Relaxed structures from a DFT study of NH2NH adsorbed on Ni(111)

They can include metastable forms and reference structures, such as a clean host or a free molecule. Learned potentials proposed many of the starting structures, and made any amorphous part.

A slab (H3N2Ni64, net moment 39.7 μB), relaxed in rev-vdW-DF2 with the first 32 atoms held:
69
Lattice="9.8909 0 0 -4.9455 8.5658 0 0 0 22.5" pbc="T T F"
Ni 0 0 6
Ni 2.473 0 6
Ni 4.946 0 6
Ni 7.418 0 6
Ni -1.236 2.141 6
Ni 1.236 2.141 6
Ni 3.709 2.141 6
Ni 6.182 2.141 6
Ni -2.473 4.283 6
Ni 0 4.283 6
Ni 2.473 4.283 6
Ni 4.946 4.283 6
Ni -3.709 6.424 6
Ni -1.236 6.424 6
Ni 1.236 6.424 6
Ni 3.709 6.424 6
Ni 0 1.428 8.019
Ni 2.473 1.428 8.019
Ni 4.946 1.428 8.019
Ni 7.418 1.428 8.019
Ni -1.236 3.569 8.019
Ni 1.236 3.569 8.019
Ni 3.709 3.569 8.019
Ni 6.182 3.569 8.019
Ni -2.473 5.71 8.019
Ni 0 5.71 8.019
Ni 2.473 5.71 8.019
Ni 4.946 5.71 8.019
Ni -3.709 7.852 8.019
Ni -1.236 7.852 8.019
Ni 1.236 7.852 8.019
Ni 3.709 7.852 8.019
Ni 1.241 0.709 10.03
Ni 6.186 0.709 10.037
Ni 0.006 2.847 10.023
Ni 2.475 2.847 10.022
Ni 4.944 2.855 10.021
Ni 7.428 2.854 10.021
Ni -1.226 4.996 10.023
Ni 1.241 5.008 10.047
Ni 3.709 4.996 10.024
Ni 6.187 4.997 10.031
Ni -2.466 7.14 10.024
Ni 4.948 7.139 10.025
Ni 3.732 0.699 10.06
Ni 8.641 0.698 10.06
Ni 0.014 7.14 10.053
Ni 2.469 7.139 10.053
Ni 2.477 -0.001 12.03
Ni 1.24 2.133 12.027
Ni -1.223 2.154 12.024
Ni 3.704 2.155 12.024
Ni 6.186 2.212 11.993
Ni -2.465 4.293 12.029
Ni -0.007 4.255 12.018
Ni 2.491 4.253 12.019
Ni 4.951 4.293 12.028
Ni -3.703 6.429 12.03
Ni -1.262 6.413 12.002
Ni 3.747 6.411 12.004
Ni -4.939 8.564 12.029
Ni 4.944 0.045 12.125
Ni 7.43 0.041 12.126
Ni 1.244 6.327 12.105
N 1.241 8.37 13.578
N 1.244 6.974 13.986
H 6.185 0.432 14.39
H 0.399 6.74 14.524
H 2.087 6.743 14.527

A slab (H3N2Ni64, net moment 39.7 μB), relaxed in rev-vdW-DF2 with the first 32 atoms held:
69
Lattice="9.8909 0 0 -4.9455 8.5658 0 0 0 22.5" pbc="T T F"
Ni 0 0 6
Ni 2.473 0 6
Ni 4.946 0 6
Ni 7.418 0 6
Ni -1.236 2.141 6
Ni 1.236 2.141 6
Ni 3.709 2.141 6
Ni 6.182 2.141 6
Ni -2.473 4.283 6
Ni 0 4.283 6
Ni 2.473 4.283 6
Ni 4.946 4.283 6
Ni -3.709 6.424 6
Ni -1.236 6.424 6
Ni 1.236 6.424 6
Ni 3.709 6.424 6
Ni 0 1.428 8.019
Ni 2.473 1.428 8.019
Ni 4.946 1.428 8.019
Ni 7.418 1.428 8.019
Ni -1.236 3.569 8.019
Ni 1.236 3.569 8.019
Ni 3.709 3.569 8.019
Ni 6.182 3.569 8.019
Ni -2.473 5.71 8.019
Ni 0 5.71 8.019
Ni 2.473 5.71 8.019
Ni 4.946 5.71 8.019
Ni -3.709 7.852 8.019
Ni -1.236 7.852 8.019
Ni 1.236 7.852 8.019
Ni 3.709 7.852 8.019
Ni 3.709 0.709 10.035
Ni 8.655 0.707 10.043
Ni 2.473 2.847 10.022
Ni 4.945 2.847 10.022
Ni 0.002 2.854 10.024
Ni 7.416 2.854 10.024
Ni -1.236 4.997 10.031
Ni 1.24 4.998 10.028
Ni 3.709 4.991 10.013
Ni 6.178 4.998 10.028
Ni -2.473 7.139 10.031
Ni 0.001 7.139 10.031
Ni 2.471 7.148 10.037
Ni 4.947 7.148 10.038
Ni 1.219 0.701 10.063
Ni 6.2 0.701 10.063
Ni 3.709 2.139 12.028
Ni -1.236 2.206 12.006
Ni 1.252 2.156 12.014
Ni 6.166 2.155 12.014
Ni -2.48 4.298 12.026
Ni 0.007 4.298 12.026
Ni 2.473 4.274 12.023
Ni 4.946 4.274 12.023
Ni -3.702 6.419 12.024
Ni -1.236 6.428 12.031
Ni 1.229 6.419 12.024
Ni 3.709 6.365 11.976
Ni -2.475 8.565 12.035
Ni 0.003 8.565 12.035
Ni 7.425 0.005 12.154
Ni 9.884 0.005 12.155
N 8.654 0.051 13.63
H 3.709 7.776 14.216
H -0.397 1.75 14.395
H 7.813 1.75 14.392
N 8.653 1.178 14.535
